Relaxed structures from a DFT study of interstitial He at the 1/2⟨111⟩ 71° mixed dislocation in Mo (Im-3m)

They can include metastable forms and reference structures, such as a clean host or a free molecule. Learned potentials proposed many of the starting structures, and made any amorphous part.

The defect in the dipole's cell (HeMo609), relaxed in PBEsol with the first 417 atoms held:
610
Lattice="37.2058 0 -0.4518 1.2365 31.0146 0.4354 0 0 8.1315" pbc="T T T"
Mo 36.503 13.11 -0.17
Mo 28.993 4.07 -0.117
Mo 36.82 4.25 -0.085
Mo 21.181 4.267 -0.144
Mo 25.13 6.333 -0.12
Mo 32.86 6.316 -0.112
Mo 17.371 6.608 -0.111
Mo 28.992 8.49 -0.117
Mo 36.648 8.634 -0.127
Mo 21.357 8.67 -0.1
Mo 32.789 10.741 -0.128
Mo 25.204 10.775 -0.101
Mo 28.992 12.929 -0.115
Mo 21.506 13.174 -0.055
Mo 13.905 9.036 0.001
Mo 17.725 11.089 -0.047
Mo 14.124 13.567 0.037
Mo 17.855 15.637 0.018
Mo 10.41 11.468 0.111
Mo 10.399 15.875 0.106
Mo 6.924 9.01 0.228
Mo 6.688 13.537 0.182
Mo 2.95 15.581 0.2
Mo 3.434 6.584 0.337
Mo 3.089 11.046 0.273
Mo 3.693 2.279 0.429
Mo 7.634 4.643 0.438
Mo 7.77 0.3 0.521
Mo 15.705 0.194 0.643
Mo 11.747 2.535 0.604
Mo 19.779 2.158 0.719
Mo 15.888 4.507 0.737
Mo 11.963 6.821 0.708
Mo 35.569 2.031 0.842
Mo 31.592 4.093 0.797
Mo 23.794 4.17 0.767
Mo 27.705 6.286 0.785
Mo 35.445 6.386 0.794
Mo 19.969 6.503 0.786
Mo 31.546 8.502 0.784
Mo 23.896 8.584 0.795
Mo 16.336 8.886 0.841
Mo 27.727 10.72 0.792
Mo 35.31 10.815 0.764
Mo 20.198 10.967 0.831
Mo 31.505 12.939 0.774
Mo 23.987 13.062 0.827
Mo 16.582 13.432 0.902
Mo 20.321 15.509 0.894
Mo 5.072 28.987 0.946
Mo 9.275 9.206 1.041
Mo 12.848 11.391 0.952
Mo 9.16 13.642 1.036
Mo 12.898 15.846 0.98
Mo 16.654 17.957 0.961
Mo 9.136 18.08 1.014
Mo 5.331 20.204 1.024
Mo 12.914 20.298 0.997
Mo 16.745 22.435 0.993
Mo 9.094 22.517 1.004
Mo 5.196 24.632 0.994
Mo 12.935 24.733 1.003
Mo 16.847 26.849 1.021
Mo 9.049 26.926 0.991
Mo 12.955 29.146 1.013
Mo 5.542 11.198 1.137
Mo 5.418 15.718 1.07
Mo 6.079 6.699 1.244
Mo 1.978 8.735 1.219
Mo 1.771 13.242 1.159
Mo 2.253 4.361 1.279
Mo 2.436 0.066 1.365
Mo 6.379 2.417 1.367
Mo 10.411 0.344 1.469
Mo 10.405 4.759 1.465
Mo 18.37 0.067 1.57
Mo 22.428 2.039 1.639
Mo 14.434 2.425 1.569
Mo 37.691 15.438 1.589
Mo 26.396 4.1 1.68
Mo 34.199 4.157 1.712
Mo 18.549 4.379 1.656
Mo 30.28 6.28 1.691
Mo 22.553 6.41 1.687
Mo 14.726 6.717 1.691
Mo 26.442 8.519 1.693
Mo 34.1 8.553 1.686
Mo 18.83 8.77 1.719
Mo 30.258 10.707 1.687
Mo 22.694 10.862 1.719
Mo 26.483 12.975 1.71
Mo 34.012 13.005 1.66
Mo 15.277 11.234 1.798
Mo 19.039 13.299 1.776
Mo 22.786 15.382 1.77
Mo 19.135 17.845 1.843
Mo 11.562 9.219 1.891
Mo 11.65 13.653 1.893
Mo 7.902 15.827 1.942
Mo 15.384 15.757 1.855
Mo 11.649 18.09 1.903
Mo 15.437 20.244 1.889
Mo 7.852 20.278 1.916
Mo 19.283 22.349 1.888
Mo 3.993 22.384 1.915
Mo 11.648 22.529 1.905
Mo 7.78 24.703 1.9
Mo 15.511 24.686 1.909
Mo 3.821 26.769 1.873
Mo 19.46 26.752 1.932
Mo 11.648 26.949 1.905
Mo 7.714 29.086 1.871
Mo 15.577 29.082 1.937
Mo 7.973 11.368 1.982
Mo 4.231 13.387 2.03
Mo 4.138 17.908 1.959
Mo 0.83 6.478 2.149
Mo 4.482 8.855 2.097
Mo 0.609 10.919 2.105
Mo 1.02 2.149 2.216
Mo 4.919 4.491 2.198
Mo 8.834 6.815 2.218
Mo 5.109 0.192 2.293
Mo 9.07 2.532 2.331
Mo 13.05 0.301 2.416
Mo 17.114 2.289 2.507
Mo 13.177 4.653 2.495
Mo 36.503 13.11 2.54
Mo 28.993 4.07 2.593
Mo 36.82 4.25 2.625
Mo 21.181 4.267 2.567
Mo 25.13 6.333 2.59
Mo 32.86 6.316 2.599
Mo 17.371 6.608 2.6
Mo 28.992 8.49 2.594
Mo 36.648 8.634 2.584
Mo 21.357 8.67 2.61
Mo 32.789 10.741 2.583
Mo 25.204 10.775 2.61
Mo 28.992 12.929 2.596
Mo 13.905 9.036 2.712
Mo 17.725 11.089 2.663
Mo 21.506 13.174 2.656
Mo 14.124 13.567 2.748
Mo 17.855 15.637 2.729
Mo 10.41 11.467 2.822
Mo 10.399 15.875 2.816
Mo 6.629 18.014 2.839
Mo 14.158 18.044 2.789
Mo 17.947 20.157 2.78
Mo 10.383 20.311 2.812
Mo 6.541 22.465 2.813
Mo 14.199 22.5 2.805
Mo 18.088 24.609 2.811
Mo 10.36 24.739 2.807
Mo 6.441 26.862 2.786
Mo 14.244 26.919 2.819
Mo 10.339 29.147 2.796
Mo 6.924 9.01 2.939
Mo 6.688 13.537 2.893
Mo 2.95 15.581 2.911
Mo 18.212 28.98 2.86
Mo 3.434 6.584 3.047
Mo 3.089 11.046 2.983
Mo 3.693 2.279 3.139
Mo 7.634 4.643 3.148
Mo 7.77 0.3 3.232
Mo 11.747 2.535 3.315
Mo 15.705 0.194 3.353
Mo 19.779 2.158 3.43
Mo 15.888 4.507 3.448
Mo 11.963 6.821 3.419
Mo 31.592 4.093 3.508
Mo 23.794 4.17 3.477
Mo 27.705 6.286 3.495
Mo 35.445 6.386 3.505
Mo 19.969 6.503 3.497
Mo 31.546 8.502 3.495
Mo 23.896 8.584 3.505
Mo 27.727 10.72 3.502
Mo 35.31 10.815 3.475
Mo 20.198 10.967 3.542
Mo 31.505 12.939 3.485
Mo 23.987 13.062 3.537
Mo 35.569 2.031 3.553
Mo 16.336 8.886 3.552
Mo 16.582 13.432 3.612
Mo 20.321 15.509 3.605
Mo 12.848 11.391 3.662
Mo 9.16 13.642 3.746
Mo 12.898 15.846 3.691
Mo 16.654 17.957 3.672
Mo 9.136 18.08 3.725
Mo 5.331 20.204 3.735
Mo 12.914 20.298 3.707
Mo 16.745 22.435 3.704
Mo 9.094 22.517 3.714
Mo 5.196 24.632 3.704
Mo 12.935 24.733 3.714
Mo 16.847 26.849 3.732
Mo 9.049 26.926 3.701
Mo 5.072 28.987 3.657
Mo 12.955 29.146 3.724
Mo 9.274 9.205 3.752
Mo 5.542 11.198 3.848
Mo 5.418 15.718 3.78
Mo 1.978 8.735 3.929
Mo 1.771 13.242 3.869
Mo 2.253 4.361 3.99
Mo 6.079 6.699 3.954
Mo 2.436 0.066 4.075
Mo 6.379 2.417 4.078
Mo 10.411 0.344 4.179
Mo 10.405 4.759 4.176
Mo 18.37 0.067 4.28
Mo 22.428 2.039 4.349
Mo 14.434 2.425 4.279
Mo 37.691 15.438 4.299
Mo 26.396 4.1 4.39
Mo 34.199 4.157 4.423
Mo 18.549 4.379 4.367
Mo 30.28 6.28 4.402
Mo 22.553 6.41 4.398
Mo 14.726 6.717 4.402
Mo 26.442 8.519 4.404
Mo 34.1 8.553 4.396
Mo 18.83 8.77 4.429
Mo 30.258 10.707 4.397
Mo 22.694 10.862 4.429
Mo 26.483 12.975 4.42
Mo 34.012 13.005 4.37
Mo 15.277 11.234 4.509
Mo 19.039 13.299 4.487
Mo 22.786 15.382 4.48
Mo 11.562 9.219 4.602
Mo 11.65 13.653 4.603
Mo 15.384 15.757 4.565
Mo 19.135 17.845 4.553
Mo 11.649 18.09 4.613
Mo 15.437 20.244 4.6
Mo 7.852 20.278 4.627
Mo 19.283 22.349 4.599
Mo 3.993 22.384 4.626
Mo 11.648 22.529 4.616
Mo 7.78 24.703 4.61
Mo 15.511 24.686 4.619
Mo 3.821 26.769 4.584
Mo 19.46 26.752 4.642
Mo 11.648 26.949 4.616
Mo 7.714 29.086 4.581
Mo 15.577 29.082 4.647
Mo 7.973 11.368 4.693
Mo 4.231 13.387 4.741
Mo 7.902 15.827 4.653
Mo 4.138 17.908 4.669
Mo 4.482 8.855 4.808
Mo 0.609 10.919 4.816
Mo 1.02 2.149 4.926
Mo 4.919 4.491 4.909
Mo 0.83 6.478 4.86
Mo 8.834 6.815 4.928
Mo 5.109 0.192 5.004
Mo 9.07 2.532 5.041
Mo 13.05 0.301 5.126
Mo 17.114 2.289 5.218
Mo 13.177 4.653 5.205
Mo 28.993 4.07 5.304
Mo 36.82 4.25 5.336
Mo 21.181 4.267 5.277
Mo 25.13 6.333 5.301
Mo 32.86 6.316 5.309
Mo 17.371 6.608 5.31
Mo 28.992 8.49 5.304
Mo 36.648 8.634 5.294
Mo 21.357 8.67 5.321
Mo 32.788 10.741 5.293
Mo 25.204 10.775 5.32
Mo 28.992 12.929 5.307
Mo 36.503 13.11 5.251
Mo 13.905 9.036 5.422
Mo 17.725 11.089 5.374
Mo 21.506 13.174 5.366
Mo 17.855 15.637 5.439
Mo 10.41 11.467 5.532
Mo 14.124 13.567 5.459
Mo 10.399 15.875 5.527
Mo 14.158 18.044 5.5
Mo 17.947 20.157 5.49
Mo 10.383 20.311 5.522
Mo 6.541 22.465 5.524
Mo 14.199 22.5 5.516
Mo 18.088 24.609 5.522
Mo 10.36 24.739 5.518
Mo 6.441 26.862 5.497
Mo 14.244 26.919 5.529
Mo 10.339 29.147 5.507
Mo 6.924 9.01 5.649
Mo 6.688 13.537 5.603
Mo 2.95 15.581 5.621
Mo 6.629 18.014 5.55
Mo 18.212 28.98 5.57
Mo 3.089 11.046 5.694
Mo 3.693 2.279 5.85
Mo 3.434 6.584 5.758
Mo 7.77 0.3 5.942
Mo 7.634 4.642 5.859
Mo 11.747 2.535 6.025
Mo 15.705 0.194 6.064
Mo 19.779 2.158 6.14
Mo 11.963 6.821 6.129
Mo 31.592 4.093 6.218
Mo 23.794 4.17 6.188
Mo 15.888 4.507 6.158
Mo 27.705 6.286 6.206
Mo 35.445 6.386 6.215
Mo 19.969 6.503 6.207
Mo 31.546 8.502 6.205
Mo 23.896 8.584 6.216
Mo 27.727 10.72 6.213
Mo 35.31 10.815 6.185
Mo 31.505 12.939 6.195
Mo 23.987 13.062 6.248
Mo 35.569 2.031 6.263
Mo 16.336 8.886 6.262
Mo 20.198 10.967 6.252
Mo 16.582 13.432 6.323
Mo 20.321 15.509 6.315
Mo 12.848 11.39 6.373
Mo 12.898 15.846 6.401
Mo 16.654 17.957 6.382
Mo 9.136 18.08 6.435
Mo 5.331 20.204 6.445
Mo 12.914 20.298 6.418
Mo 16.745 22.435 6.415
Mo 9.094 22.517 6.425
Mo 5.196 24.632 6.415
Mo 12.935 24.733 6.424
Mo 16.847 26.849 6.442
Mo 9.049 26.926 6.412
Mo 5.072 28.987 6.367
Mo 12.955 29.146 6.434
Mo 9.274 9.206 6.463
Mo 9.16 13.642 6.457
Mo 5.418 15.718 6.491
Mo 1.978 8.735 6.64
Mo 5.542 11.198 6.558
Mo 1.771 13.242 6.58
Mo 2.253 4.361 6.7
Mo 6.079 6.699 6.665
Mo 2.436 0.066 6.786
Mo 6.379 2.417 6.789
Mo 10.411 0.344 6.89
Mo 10.405 4.758 6.887
Mo 18.37 0.067 6.991
Mo 14.434 2.425 6.99
Mo 37.691 15.438 7.009
Mo 22.428 2.039 7.06
Mo 26.396 4.1 7.101
Mo 34.199 4.157 7.134
Mo 18.549 4.379 7.078
Mo 30.28 6.28 7.113
Mo 22.553 6.41 7.109
Mo 14.726 6.717 7.113
Mo 26.442 8.519 7.115
Mo 34.1 8.553 7.107
Mo 18.83 8.77 7.14
Mo 30.258 10.707 7.108
Mo 22.694 10.862 7.14
Mo 26.483 12.975 7.131
Mo 34.012 13.005 7.081
Mo 15.277 11.234 7.22
Mo 19.039 13.299 7.198
Mo 22.786 15.382 7.191
Mo 11.562 9.219 7.313
Mo 11.65 13.653 7.314
Mo 15.384 15.757 7.276
Mo 19.135 17.845 7.264
Mo 11.649 18.09 7.324
Mo 15.437 20.244 7.311
Mo 7.852 20.278 7.338
Mo 19.283 22.349 7.31
Mo 3.993 22.384 7.337
Mo 11.648 22.529 7.327
Mo 7.78 24.703 7.321
Mo 15.511 24.686 7.33
Mo 3.821 26.769 7.295
Mo 11.648 26.949 7.327
Mo 7.714 29.086 7.292
Mo 7.973 11.368 7.404
Mo 7.902 15.827 7.364
Mo 4.138 17.908 7.38
Mo 19.46 26.752 7.353
Mo 15.577 29.082 7.358
Mo 4.482 8.855 7.519
Mo 0.609 10.919 7.527
Mo 4.231 13.387 7.452
Mo 1.02 2.149 7.637
Mo 4.919 4.491 7.62
Mo 0.83 6.478 7.571
Mo 8.834 6.815 7.639
Mo 5.109 0.192 7.715
Mo 13.05 0.301 7.837
Mo 9.07 2.532 7.752
Mo 17.114 2.289 7.929
Mo 13.177 4.653 7.916
Mo 14.158 18.044 8.211
Mo 17.947 20.157 8.201
Mo 10.383 20.311 8.233
Mo 6.541 22.465 8.235
Mo 14.199 22.5 8.227
Mo 18.088 24.609 8.233
Mo 10.36 24.739 8.229
Mo 6.441 26.862 8.208
Mo 14.244 26.919 8.24
Mo 10.339 29.147 8.218
Mo 6.629 18.014 8.261
Mo 18.212 28.98 8.281
Mo 32.739 15.191 -0.154
Mo 25.065 1.937 -0.149
Mo 32.925 1.934 -0.081
Mo 25.256 15.261 -0.067
Mo 21.601 17.718 0.012
Mo 25.355 19.777 -0.007
Mo 21.802 22.246 0.072
Mo 25.859 24.3 0.111
Mo 22.082 26.644 0.134
Mo 26.199 28.603 0.223
Mo 22.269 30.955 0.218
Mo 30.237 26.247 0.328
Mo 30.231 30.668 0.322
Mo 34.273 28.613 0.427
Mo 38.208 30.956 0.425
Mo 34.593 24.323 0.542
Mo 35.103 19.82 0.647
Mo 35.223 15.3 0.718
Mo 31.361 21.824 0.721
Mo 27.686 1.871 0.776
Mo 27.743 15.171 0.807
Mo 31.481 17.374 0.751
Mo 27.791 19.63 0.833
Mo 24.058 17.585 0.887
Mo 20.44 20.049 0.958
Mo 24.289 22.13 0.954
Mo 1.465 22.28 1.02
Mo 20.664 24.516 1.005
Mo 1.193 26.663 0.961
Mo 1.665 17.775 1.082
Mo 28.613 24.206 1.141
Mo 24.732 26.522 1.056
Mo 20.858 28.864 1.07
Mo 24.934 30.828 1.146
Mo 28.899 28.471 1.188
Mo 32.871 30.719 1.271
Mo 33.035 26.404 1.373
Mo 36.958 28.748 1.361
Mo 37.556 19.97 1.513
Mo 33.721 22.008 1.543
Mo 37.229 24.437 1.45
Mo 33.953 17.482 1.604
Mo 30.3 1.871 1.704
Mo 30.242 15.144 1.682
Mo 30.233 19.547 1.677
Mo 26.516 17.448 1.752
Mo 22.91 19.925 1.838
Mo 26.719 21.986 1.802
Mo 23.252 24.413 1.905
Mo 27.443 26.371 2.01
Mo 23.518 28.739 1.992
Mo 27.593 30.716 2.086
Mo 31.575 28.477 2.172
Mo 35.535 30.832 2.208
Mo 31.86 24.197 2.302
Mo 35.742 26.536 2.301
Mo 36.172 22.165 2.394
Mo 36.412 17.63 2.467
Mo 32.671 19.654 2.51
Mo 25.066 1.936 2.562
Mo 32.924 1.933 2.63
Mo 32.739 15.19 2.555
Mo 25.257 15.261 2.643
Mo 28.99 17.363 2.603
Mo 29.07 21.789 2.609
Mo 21.601 17.718 2.723
Mo 25.359 19.783 2.702
Mo 2.42 28.873 2.735
Mo 2.83 20.097 2.845
Mo 21.802 22.246 2.782
Mo 25.892 24.305 2.809
Mo 2.61 24.541 2.799
Mo 22.083 26.645 2.844
Mo 26.203 28.599 2.933
Mo 22.269 30.955 2.929
Mo 30.247 26.237 3.045
Mo 30.23 30.668 3.034
Mo 34.273 28.614 3.139
Mo 38.208 30.956 3.135
Mo 34.6 24.323 3.248
Mo 35.222 15.301 3.429
Mo 35.103 19.817 3.358
Mo 31.368 21.817 3.448
Mo 27.687 1.871 3.487
Mo 27.742 15.169 3.518
Mo 31.483 17.375 3.462
Mo 27.789 19.626 3.548
Mo 24.058 17.584 3.597
Mo 20.439 20.049 3.669
Mo 24.291 22.13 3.661
Mo 1.465 22.279 3.73
Mo 20.667 24.516 3.715
Mo 1.194 26.664 3.672
Mo 1.665 17.775 3.792
Mo 28.647 24.189 3.792
Mo 24.733 26.522 3.759
Mo 20.858 28.864 3.78
Mo 28.893 28.471 3.898
Mo 24.935 30.828 3.856
Mo 32.871 30.719 3.98
Mo 33.042 26.389 4.067
Mo 36.957 28.748 4.071
Mo 37.557 19.97 4.223
Mo 33.735 22.009 4.246
Mo 37.23 24.437 4.158
Mo 33.955 17.48 4.313
Mo 30.3 1.871 4.415
Mo 30.241 15.144 4.391
Mo 30.23 19.538 4.378
Mo 26.516 17.45 4.461
Mo 22.911 19.927 4.547
Mo 26.725 21.987 4.513
Mo 23.251 24.413 4.611
Mo 27.446 26.375 4.713
Mo 23.519 28.737 4.703
Mo 27.594 30.713 4.796
Mo 31.575 28.479 4.884
Mo 35.536 30.833 4.919
Mo 31.955 24.198 4.963
Mo 35.746 26.539 5.011
Mo 36.176 22.161 5.104
Mo 36.412 17.63 5.179
Mo 32.667 19.653 5.224
Mo 25.065 1.937 5.272
Mo 32.925 1.934 5.34
Mo 32.738 15.192 5.267
Mo 28.991 17.361 5.315
Mo 29.071 21.777 5.32
Mo 25.256 15.26 5.354
Mo 21.601 17.718 5.433
Mo 25.358 19.782 5.412
Mo 2.421 28.873 5.447
Mo 21.801 22.246 5.492
Mo 25.846 24.3 5.511
Mo 2.612 24.54 5.51
Mo 2.83 20.097 5.556
Mo 22.081 26.644 5.554
Mo 26.199 28.601 5.641
Mo 22.269 30.955 5.639
Mo 30.261 26.267 5.745
Mo 30.23 30.668 5.745
Mo 34.27 28.611 5.848
Mo 38.208 30.956 5.846
Mo 34.629 24.32 5.95
Mo 35.223 15.3 6.139
Mo 35.104 19.817 6.068
Mo 31.399 21.769 6.14
Mo 27.686 1.871 6.197
Mo 27.742 15.171 6.229
Mo 31.482 17.373 6.173
Mo 24.058 17.583 6.307
Mo 27.789 19.62 6.254
Mo 20.44 20.049 6.379
Mo 24.286 22.128 6.373
Mo 1.465 22.281 6.441
Mo 20.665 24.515 6.426
Mo 1.193 26.662 6.382
Mo 1.666 17.774 6.502
Mo 28.389 24.185 6.513
Mo 24.731 26.522 6.476
Mo 20.857 28.864 6.49
Mo 28.895 28.471 6.608
Mo 24.935 30.829 6.567
Mo 32.87 30.717 6.691
Mo 33.046 26.393 6.776
Mo 36.958 28.749 6.782
Mo 37.558 19.969 6.934
He 30.099 23.823 6.882
Mo 37.226 24.437 6.873
Mo 33.953 17.481 7.025
Mo 33.745 21.995 6.961
Mo 30.3 1.87 7.125
Mo 30.241 15.142 7.103
Mo 30.23 19.542 7.096
Mo 26.516 17.448 7.172
Mo 26.702 21.963 7.218
Mo 22.909 19.925 7.258
Mo 23.245 24.413 7.324
Mo 27.42 26.389 7.443
Mo 23.518 28.738 7.414
Mo 27.594 30.713 7.507
Mo 31.578 28.478 7.597
Mo 35.534 30.831 7.629
Mo 35.743 26.539 7.723
Mo 36.174 22.162 7.818
Mo 32.08 24.17 7.752
Mo 36.412 17.629 7.89
Mo 32.671 19.647 7.938
Mo 28.991 17.363 8.026
Mo 29.043 21.766 8.039
Mo 2.613 24.541 8.22
Mo 2.42 28.873 8.157
Mo 2.83 20.097 8.266
